Relaxed structures from a DFT study of a free-standing 0.64 nm diameter [111] nanowire of CoAl (Pm-3m); 14 atoms per repeat

They can include metastable forms, forms that only their symmetry keeps from distorting, and reference structures, such as a clean host or a free molecule. Many lattices were held, and may come from another functional.

A wire (7 Al and 7 Co atoms), relaxed in PBEsol:
14
Lattice="4.8899 0 0 0 15.6 0 0 -7.8 13.51" pbc="T F F"
Al 4.113 2.753 4.769
Al 0.777 5.047 4.769
Co 1.656 2.812 4.87
Co 3.234 4.988 4.87
Al 0.777 1.607 6.755
Co 3.234 1.724 6.755
Co 0 3.9 6.755
Al 2.445 3.9 6.755
Co 1.656 6.076 6.755
Al 4.112 6.193 6.755
Co 1.656 2.812 8.64
Co 3.234 4.988 8.64
Al 4.113 2.753 8.741
Al 0.777 5.047 8.741

A wire (7 Al and 7 Co atoms, net moment 4.5 μB), relaxed in PBEsol:
14
Lattice="4.8899 0 0 0 15.6 0 0 -7.8 13.51" pbc="T F F"
Al 4.106 2.754 4.77
Al 0.784 5.046 4.77
Co 1.67 2.808 4.863
Co 3.22 4.992 4.863
Al 0.784 1.607 6.755
Co 3.22 1.715 6.755
Co 0 3.9 6.755
Al 2.445 3.9 6.755
Co 1.67 6.085 6.755
Al 4.106 6.193 6.755
Co 1.67 2.808 8.647
Co 3.22 4.992 8.647
Al 4.106 2.754 8.74
Al 0.784 5.046 8.74
